Relaxed surfaces of Ba4Sb6O19 (I23)

Miller indices refer to the conventional cell with roughly a = 9.6 Å. A slab's termination, or an adsorbate's site, needn't be the most stable one. Unless it was free, the lattice is the bulk crystal's, which may come from another functional.

A (411) slab (20 Ba, 95 O and 30 Sb atoms), relaxed in r2SCAN with the first 53 atoms held:
145
Lattice="13.5164 0 0 -6.7582 14.3364 0 0 0 27.0637" pbc="T T F"
O 0 9.558 11.52
O -4.279 9.17 11.565
O 4.673 0.357 11.74
Sb 3.379 5.863 11.832
O 4.279 9.831 11.799
Sb 7.837 10.575 11.88
O -2.194 4.815 11.966
Ba 0 7.14 12.204
O 4.915 7.09 12.245
O 6.408 11.952 12.186
Sb 4.458 11.726 12.287
O -2.453 11.871 12.338
O 2.453 11.871 12.338
Ba 2.052 2.076 12.405
Ba 11.465 2.076 12.405
O 6.758 2.029 12.539
O 4.323 4.328 12.618
O 8.952 6.594 12.595
O 6.758 9.121 12.755
O 0.35 13.649 12.786
O 8.843 3.833 12.968
O -4.305 13.616 12.955
O 4.305 13.616 12.955
Sb 2.3 13.76 13.006
Sb 5.68 0.576 13.414
O 2.436 6.563 13.408
Sb 10.137 5.287 13.461
O -4.915 11.022 13.635
Ba 0 11.008 13.572
O 9.238 1.206 13.818
O 0 1.593 13.773
O -2.085 6.729 13.992
O 4.279 1.866 14.051
Sb 7.837 2.61 14.133
Sb -3.379 12.235 14.085
O 4.564 11.187 14.219
O 6.408 3.987 14.438
Sb 4.458 3.762 14.54
O -1.843 13.462 14.497
Ba 6.758 13.511 14.457
O 2.453 3.906 14.591
O 11.063 3.906 14.591
Ba 4.707 8.448 14.658
Ba 8.81 8.448 14.658
O 0 8.401 14.792
O 2.194 12.966 14.848
O -2.436 10.7 14.871
O 6.758 1.157 15.008
O 0.35 5.684 15.038
O 4.305 5.652 15.208
O 9.212 5.652 15.208
O 2.085 10.204 15.221
Sb 2.3 5.796 15.259
O 3.346 0.487 7.35
Ba 9.107 3.514 7.962
O 2.382 8.332 8.043
O -0.084 3.404 8.1
O 10.924 5.335 8.12
O 10.866 1.058 8.228
O 0.337 0.728 8.269
O 1.947 5.539 8.453
Sb 2.212 1.153 8.59
O 2.149 13.232 8.778
O 9.289 8.286 9.023
Sb 12.473 2.007 9.089
Sb 3.12 6.989 9.087
O 2.538 2.897 9.246
O 7.348 2.65 9.288
Ba 6.806 12.584 9.335
O 4.606 8.329 9.501
Sb 1.035 4.239 9.567
Ba 2.42 10.301 9.721
O -2.244 12.777 9.694
Sb 3.559 14.058 9.679
Ba 6.677 0.268 9.803
O 11.067 3.202 9.824
Ba -2.418 10.057 9.85
Sb -2.327 5.266 10.007
O 4.224 5.616 10.027
O 9.155 5.413 10.127
O -0.38 5.496 10.058
O 2.168 0.155 10.278
O 12.068 0.43 10.328
O 6.742 10.041 10.302
O 4.326 12.294 10.296
O 0.153 2.643 10.549
O 7.091 7.192 10.597
O -2.441 7.175 10.665
Sb 9.048 7.364 10.693
O -4.691 11.801 10.707
O 2.344 7.317 10.85
O 0.004 10.75 10.789
Ba 6.757 4.451 11.111
Sb 5.709 8.5 11.097
O 9.249 0.331 11.186
Sb -3.31 13.222 11.179
O 1.864 4.645 11.344
Sb -1.064 6.935 15.63
O -4.337 13.027 15.614
Sb 3.356 11.65 15.709
Ba 0.094 3.041 15.863
O 8.594 3.041 15.909
O 2.487 7.602 15.999
O 6.768 8.013 16.221
O -2.546 8.197 16.264
O 4.621 13.158 16.251
Sb 10.1 4.331 16.363
Sb 1.084 8.932 16.428
O 4.65 3.239 16.466
O -0.315 10.377 16.595
O -1.78 5.473 16.736
Ba 6.737 5.391 16.836
Ba 4.714 0.522 16.861
Ba 8.822 0.496 16.913
Sb -2.258 10.073 16.86
O 4.351 10.321 16.9
O 2.083 4.984 17.062
O -4.342 10.351 17.051
O 11.015 2.715 17.153
O -0.083 7.533 17.248
O 0.015 0.478 17.259
O 2.422 2.149 17.391
O -2.391 12.019 17.367
O 7.173 12.092 17.404
Sb -4.378 12.302 17.409
O 2.474 12.062 17.508
Sb 3.436 3.917 17.929
O 9.3 5.098 17.901
Sb 5.676 13.42 17.875
Ba 6.742 9.54 17.972
O 0.018 14.096 18.028
O 1.825 9.474 18.132
O 4.789 5.039 18.531
Sb 3.38 10.68 18.627
O -4.155 13.703 18.61
O -2.105 9.507 18.675
O -0.058 2.882 18.753
Ba -2.27 6.921 18.828
Ba -0.114 11.878 18.796
O 11.272 0.461 18.861
Sb 11.632 2.364 18.952
O 5.029 12.069 19.039
Sb 1.575 1.661 19.101
O 2.724 3.243 19.625
O 10.844 3.277 20.305
